Relaxed surfaces of MoV3Ru2 (P-3m1)

Miller indices refer to the conventional cell with roughly a = 4.3 Å, c = 5.2 Å. A slab's termination, or an adsorbate's site, needn't be the most stable one. Unless it was free, the lattice is the bulk crystal's, which may come from another functional.

A (01-12) slab (5 Mo, 10 Ru and 15 V atoms), relaxed in r2SCAN:
30
Lattice="4.25 0 0 0 9.023 0 0 0 23.1362" pbc="T T F"
V 2.125 4.487 7.285
V 2.125 7.493 7.343
V 2.125 1.524 7.352
Ru 0 3.031 7.434
Mo 0 9.022 7.373
Ru 0 5.984 7.476
V 0 1.485 9.393
V 0 4.513 9.427
Ru 2.125 6.019 9.439
V 0 7.525 9.39
Ru 2.125 8.999 9.435
Mo 2.125 3.004 9.454
Ru 0 0.007 11.54
V 2.125 1.494 11.568
Ru 0 2.981 11.596
V 2.125 4.504 11.57
Mo 0 6.005 11.568
V 2.125 7.507 11.566
V 0 1.503 13.743
Ru 2.125 3.012 13.702
V 0 4.486 13.746
Ru 2.125 5.992 13.697
V 0 7.498 13.709
Mo 2.125 9.007 13.682
Ru 0 6.027 15.66
Ru 0 8.98 15.702
V 2.125 1.464 15.784
Mo 0 2.989 15.763
V 2.125 4.518 15.793
V 2.125 7.524 15.851

A (01-12) slab with H added as an adsorbate (1 H, 10 Mo, 20 Ru and 30 V atoms), relaxed in r2SCAN with the first 36 atoms held:
61
Lattice="8.5 0 0 0 9.023 0 0 0 23.1362" pbc="T T F"
V 2.125 4.487 6.035
V 6.375 4.487 6.035
V 2.125 1.524 6.102
V 6.375 1.524 6.102
V 2.125 7.493 6.093
V 6.375 7.493 6.093
Mo 0 9.022 6.123
Mo 4.25 9.022 6.123
Ru 0 3.031 6.184
Ru 4.25 3.031 6.184
Ru 0 5.984 6.226
Ru 4.25 5.984 6.226
V 0 1.485 8.143
V 4.25 1.485 8.143
V 0 7.525 8.14
V 4.25 7.525 8.14
Mo 2.125 3.004 8.204
Mo 6.375 3.004 8.204
V 0 4.513 8.177
V 4.25 4.513 8.177
Ru 2.125 6.019 8.189
Ru 6.375 6.019 8.189
Ru 2.125 8.999 8.185
Ru 6.375 8.999 8.185
Ru 0 0.007 10.29
Ru 4.25 0.007 10.29
V 2.125 1.494 10.318
V 6.375 1.494 10.318
Ru 0 2.981 10.346
Ru 4.25 2.981 10.346
V 2.125 4.504 10.32
V 6.375 4.504 10.32
Mo 0 6.005 10.318
Mo 4.25 6.005 10.318
V 2.125 7.507 10.316
V 6.375 7.507 10.316
Ru 6.378 3.012 12.445
Ru 2.124 5.99 12.45
Ru 6.376 5.994 12.443
Mo 2.128 9.002 12.436
Mo 6.375 9.008 12.43
V 0.003 1.5 12.492
V 4.251 1.501 12.493
Ru 2.127 3.011 12.452
V 0.001 4.491 12.494
V 4.254 4.491 12.495
V 0.004 7.5 12.461
V 4.254 7.499 12.459
Ru 4.261 6.033 14.411
Ru 8.483 6.034 14.407
Ru 8.487 8.981 14.447
V 6.379 1.467 14.539
Mo 4.289 2.996 14.512
Mo 8.487 2.997 14.517
V 6.379 4.517 14.546
Ru 4.252 8.987 14.452
V 2.141 1.468 14.574
V 2.147 4.508 14.559
V 2.123 7.526 14.586
V 6.372 7.526 14.603
H 1.593 3.007 15.614

A (01-12) slab with H added as an adsorbate (1 H, 10 Mo, 20 Ru and 30 V atoms), relaxed in r2SCAN with the first 36 atoms held:
61
Lattice="8.5 0 0 0 9.023 0 0 0 23.1362" pbc="T T F"
V 2.125 4.487 6.035
V 6.375 4.487 6.035
V 2.125 1.524 6.102
V 6.375 1.524 6.102
V 2.125 7.493 6.093
V 6.375 7.493 6.093
Mo 0 9.022 6.123
Mo 4.25 9.022 6.123
Ru 0 3.031 6.184
Ru 4.25 3.031 6.184
Ru 0 5.984 6.226
Ru 4.25 5.984 6.226
V 0 1.485 8.143
V 4.25 1.485 8.143
V 0 7.525 8.14
V 4.25 7.525 8.14
Mo 2.125 3.004 8.204
Mo 6.375 3.004 8.204
V 0 4.513 8.177
V 4.25 4.513 8.177
Ru 2.125 6.019 8.189
Ru 6.375 6.019 8.189
Ru 2.125 8.999 8.185
Ru 6.375 8.999 8.185
Ru 0 0.007 10.29
Ru 4.25 0.007 10.29
V 2.125 1.494 10.318
V 6.375 1.494 10.318
Ru 0 2.981 10.346
Ru 4.25 2.981 10.346
V 2.125 4.504 10.32
V 6.375 4.504 10.32
Mo 0 6.005 10.318
Mo 4.25 6.005 10.318
V 2.125 7.507 10.316
V 6.375 7.507 10.316
Ru 2.125 3.01 12.44
Ru 2.125 5.994 12.439
Ru 6.375 5.993 12.445
Mo 2.125 8.998 12.428
Mo 6.375 9.009 12.431
V 0.001 1.501 12.495
V 4.249 1.501 12.495
Ru 6.375 3.012 12.467
V 4.253 4.49 12.498
V 8.497 4.49 12.498
V 4.252 7.499 12.458
V 8.498 7.499 12.458
Ru 4.266 6.033 14.411
Ru 8.484 6.033 14.411
V 2.125 1.443 14.544
V 6.375 1.47 14.54
Mo 0.002 2.994 14.529
Mo 4.248 2.994 14.529
V 2.125 4.54 14.528
V 6.375 4.514 14.548
Ru 4.26 8.981 14.451
Ru 8.49 8.981 14.451
V 2.125 7.528 14.58
V 6.375 7.526 14.602
H 2.125 3.004 15.585

A (01-12) slab with H added as an adsorbate (1 H, 10 Mo, 20 Ru and 30 V atoms), relaxed in r2SCAN with the first 36 atoms held:
61
Lattice="8.5 0 0 0 9.023 0 0 0 23.1362" pbc="T T F"
V 2.125 4.487 6.035
V 6.375 4.487 6.035
V 2.125 1.524 6.102
V 6.375 1.524 6.102
V 2.125 7.493 6.093
V 6.375 7.493 6.093
Mo 0 9.022 6.123
Mo 4.25 9.022 6.123
Ru 0 3.031 6.184
Ru 4.25 3.031 6.184
Ru 0 5.984 6.226
Ru 4.25 5.984 6.226
V 0 1.485 8.143
V 4.25 1.485 8.143
V 0 7.525 8.14
V 4.25 7.525 8.14
Mo 2.125 3.004 8.204
Mo 6.375 3.004 8.204
V 0 4.513 8.177
V 4.25 4.513 8.177
Ru 2.125 6.019 8.189
Ru 6.375 6.019 8.189
Ru 2.125 8.999 8.185
Ru 6.375 8.999 8.185
Ru 0 0.007 10.29
Ru 4.25 0.007 10.29
V 2.125 1.494 10.318
V 6.375 1.494 10.318
Ru 0 2.981 10.346
Ru 4.25 2.981 10.346
V 2.125 4.504 10.32
V 6.375 4.504 10.32
Mo 0 6.005 10.318
Mo 4.25 6.005 10.318
V 2.125 7.507 10.316
V 6.375 7.507 10.316
Ru 6.374 5.991 12.442
Mo 2.122 9.007 12.441
Mo 6.379 9.007 12.43
V 0 1.509 12.491
V 4.251 1.504 12.49
Ru 2.129 3.012 12.452
Ru 6.371 3.015 12.451
V 0.002 4.492 12.495
V 4.254 4.491 12.495
Ru 2.127 5.994 12.45
V -0.001 7.502 12.46
V 4.252 7.499 12.453
Ru 4.255 6.039 14.411
Ru 8.492 6.026 14.41
Ru 4.294 8.976 14.447
V 2.129 1.482 14.533
V 6.387 1.468 14.54
Mo 4.246 2.988 14.519
Mo 8.495 2.993 14.508
V 2.129 4.512 14.527
V 6.366 4.507 14.534
Ru 8.453 8.976 14.488
V 2.149 7.511 14.596
V 6.392 7.532 14.6
H 1.353 8.999 15.618

A (11-20) slab (5 Mo, 10 Ru and 15 V atoms), relaxed in r2SCAN:
30
Lattice="5.2179 0 0 0 7.3612 0 0 0 23.08" pbc="T T F"
V 0.857 1.203 7.294
V 2.609 3.681 7.332
V 4.361 6.158 7.294
Ru 3.483 1.201 7.437
Mo 0 3.681 7.351
Ru 1.735 6.16 7.437
Mo 0 0 9.429
V 2.609 0 9.395
Ru 1.755 2.458 9.412
V 4.366 2.47 9.362
V 0.852 4.892 9.362
Ru 3.463 4.904 9.412
V 0.858 1.23 11.54
Ru 3.454 1.232 11.54
Mo 0 3.681 11.54
V 2.609 3.681 11.54
Ru 1.763 6.129 11.54
V 4.36 6.132 11.54
Mo 0 0 13.651
V 2.609 0 13.685
Ru 1.755 2.458 13.668
V 4.366 2.47 13.718
V 0.852 4.892 13.718
Ru 3.463 4.904 13.668
Ru 3.483 1.201 15.643
Ru 1.735 6.16 15.643
Mo 0 3.681 15.729
V 2.609 3.681 15.748
V 0.857 1.203 15.786
V 4.361 6.158 15.786

A (11-20) slab with H added as an adsorbate (1 H, 10 Mo, 20 Ru and 30 V atoms), relaxed in r2SCAN with the first 36 atoms held:
61
Lattice="5.2179 7.3612 0 -5.2179 7.3612 0 0 0 23.08" pbc="T T F"
V -0.857 6.158 6.044
V 4.361 6.158 6.044
V -4.361 8.564 6.044
V 0.857 8.564 6.044
V -2.609 3.681 6.082
Mo 0 3.681 6.101
V 2.609 3.681 6.082
Mo 0 11.042 6.101
Ru -3.483 6.16 6.187
Ru 1.735 6.16 6.187
Ru -1.735 8.563 6.187
Ru 3.483 8.563 6.187
V -0.852 2.47 8.112
V 0.852 4.892 8.112
V -2.609 7.361 8.145
V 2.609 7.361 8.145
V -0.852 9.831 8.112
V 0.852 12.253 8.112
Mo 0 0 8.179
Ru -1.755 4.904 8.162
Ru 3.463 4.904 8.162
Mo 0 7.361 8.179
Ru -3.463 9.819 8.162
Ru 1.755 9.819 8.162
V 0.858 1.23 10.29
V -2.609 3.681 10.29
Mo 0 3.681 10.29
V 2.609 3.681 10.29
Ru -3.454 6.129 10.29
V -0.858 6.132 10.29
Ru 1.763 6.129 10.29
Ru -1.763 8.593 10.29
V 0.858 8.591 10.29
Ru 3.454 8.593 10.29
Mo 0 11.042 10.29
V -0.858 13.493 10.29
Mo -0.003 0.005 12.406
Ru -1.758 4.905 12.417
Ru 3.461 4.908 12.42
V -2.611 7.364 12.434
Mo 0 7.362 12.393
V 2.609 7.363 12.429
Ru -3.461 9.823 12.423
Ru 1.753 9.823 12.419
V -0.858 2.47 12.466
V 0.855 4.888 12.464
V -0.854 9.825 12.462
V 0.858 12.254 12.462
Ru -3.471 6.153 14.392
Ru 1.704 6.183 14.389
Ru -1.729 8.561 14.393
Ru 3.471 8.558 14.393
V -2.611 3.687 14.514
Mo 0.006 3.684 14.475
V 2.603 3.686 14.532
V -0.862 6.162 14.535
V -4.36 8.567 14.53
V 0.853 8.568 14.54
Mo 0.018 11.033 14.476
V 4.356 6.166 14.569
H -1.244 11.915 15.609

A (11-20) slab with H added as an adsorbate (1 H, 10 Mo, 20 Ru and 30 V atoms), relaxed in r2SCAN with the first 36 atoms held:
61
Lattice="5.2179 7.3612 0 -5.2179 7.3612 0 0 0 23.08" pbc="T T F"
V -0.857 6.158 6.044
V 4.361 6.158 6.044
V -4.361 8.564 6.044
V 0.857 8.564 6.044
V -2.609 3.681 6.082
Mo 0 3.681 6.101
V 2.609 3.681 6.082
Mo 0 11.042 6.101
Ru -3.483 6.16 6.187
Ru 1.735 6.16 6.187
Ru -1.735 8.563 6.187
Ru 3.483 8.563 6.187
V -0.852 2.47 8.112
V 0.852 4.892 8.112
V -2.609 7.361 8.145
V 2.609 7.361 8.145
V -0.852 9.831 8.112
V 0.852 12.253 8.112
Mo 0 0 8.179
Ru -1.755 4.904 8.162
Ru 3.463 4.904 8.162
Mo 0 7.361 8.179
Ru -3.463 9.819 8.162
Ru 1.755 9.819 8.162
V 0.858 1.23 10.29
V -2.609 3.681 10.29
Mo 0 3.681 10.29
V 2.609 3.681 10.29
Ru -3.454 6.129 10.29
V -0.858 6.132 10.29
Ru 1.763 6.129 10.29
Ru -1.763 8.593 10.29
V 0.858 8.591 10.29
Ru 3.454 8.593 10.29
Mo 0 11.042 10.29
V -0.858 13.493 10.29
Ru -1.756 4.906 12.413
Ru 3.458 4.905 12.427
Mo -5.214 7.36 12.401
V -2.605 7.358 12.434
Mo 0.004 7.358 12.402
V 2.609 7.359 12.434
Ru -3.459 9.817 12.418
Ru 1.754 9.821 12.412
V -0.855 2.466 12.467
V 0.852 4.888 12.469
V -0.85 9.826 12.464
V 0.859 12.25 12.462
Ru -3.473 6.153 14.397
Ru 1.711 6.182 14.431
Ru -1.733 8.567 14.391
Ru 3.475 8.571 14.391
V -2.613 3.684 14.506
Mo -0.008 3.685 14.471
V -0.847 6.158 14.544
V -4.362 8.568 14.524
V 0.869 8.559 14.541
V -2.595 11.032 14.515
Mo 0.029 11.023 14.479
V -0.825 13.5 14.55
H 2.865 5.333 15.538
